Relaxed structures: P63/mmc MoSe2(0001) on R-3m Bi2Te3(0001)

7 cells of MoSe2(0001) on 4 of Bi2Te3(0001), with [1-540] along [1-210]; the film is strained by +0.3% and +0.3% in the plane and +0.1% along its normal. The learned potential PET-MAD placed the film on the substrate, for up to three pairs of terminations. DFT then relaxed up to 6 Å on each side of the interface, with the rest of the substrate held and the rest of the film rigid, and the same atoms of each slab alone.

The strained slab of P63/mmc MoSe2(0001) alone (28 Mo and 56 Se atoms), relaxed in r2SCAN+rVV10:
84
Lattice="8.7864 0 0 -4.3932 7.6092 0 0 0 38.4" pbc="T T F"
Se 5.065 0.581 7.693
Se -0.583 1.668 7.693
Se 2.555 2.755 7.693
Se 5.693 3.842 7.693
Se 0.044 4.929 7.693
Se 3.182 6.016 7.693
Se -2.466 7.103 7.693
Mo 6.947 0.219 9.344
Mo 1.298 1.306 9.344
Mo 4.437 2.393 9.344
Mo -1.212 3.48 9.344
Mo 1.926 4.567 9.344
Mo 5.064 5.654 9.344
Mo -0.584 6.741 9.344
Se 5.065 0.58 10.997
Se -0.583 1.668 10.997
Se 2.555 2.755 10.997
Se 5.693 3.842 10.997
Se 0.044 4.929 10.997
Se 3.182 6.016 10.997
Se -2.466 7.103 10.997
Se 6.943 0.208 14.261
Se 1.295 1.295 14.261
Se 4.433 2.382 14.261
Se -1.216 3.469 14.261
Se 1.922 4.556 14.261
Se 5.06 5.643 14.261
Se -0.588 6.73 14.261
Mo 5.06 0.571 15.917
Mo -0.589 1.658 15.917
Mo 2.549 2.745 15.917
Mo 5.687 3.832 15.917
Mo 0.039 4.919 15.917
Mo 3.177 6.006 15.917
Mo -2.471 7.093 15.917
Se 6.943 0.209 17.573
Se 1.295 1.296 17.573
Se 4.433 2.383 17.573
Se -1.216 3.47 17.573
Se 1.922 4.557 17.573
Se 5.06 5.644 17.573
Se -0.588 6.731 17.573
Se 5.072 0.573 20.827
Se -0.577 1.66 20.827
Se 2.561 2.747 20.827
Se 5.699 3.834 20.827
Se 0.051 4.921 20.827
Se 3.189 6.008 20.827
Se -2.46 7.095 20.827
Mo 6.955 0.211 22.483
Mo 1.306 1.298 22.483
Mo 4.444 2.385 22.483
Mo -1.204 3.472 22.483
Mo 1.934 4.559 22.483
Mo 5.072 5.646 22.483
Mo -0.576 6.733 22.483
Se 5.072 0.572 24.139
Se -0.576 1.659 24.139
Se 2.562 2.746 24.139
Se 5.7 3.833 24.139
Se 0.052 4.92 24.139
Se 3.19 6.007 24.139
Se -2.459 7.094 24.139
Se 6.956 0.209 27.431
Se 1.307 1.296 27.431
Se 4.445 2.383 27.431
Se -1.203 3.47 27.431
Se 1.935 4.557 27.431
Se 5.073 5.644 27.431
Se -0.575 6.731 27.431
Mo 5.073 0.572 29.076
Mo -0.575 1.659 29.076
Mo 2.563 2.746 29.076
Mo 5.701 3.833 29.076
Mo 0.052 4.92 29.076
Mo 3.19 6.007 29.076
Mo -2.458 7.094 29.076
Se 6.958 0.21 30.727
Se 1.309 1.297 30.727
Se 4.447 2.384 30.727
Se -1.201 3.471 30.727
Se 1.937 4.558 30.727
Se 5.075 5.645 30.727
Se -0.573 6.733 30.727
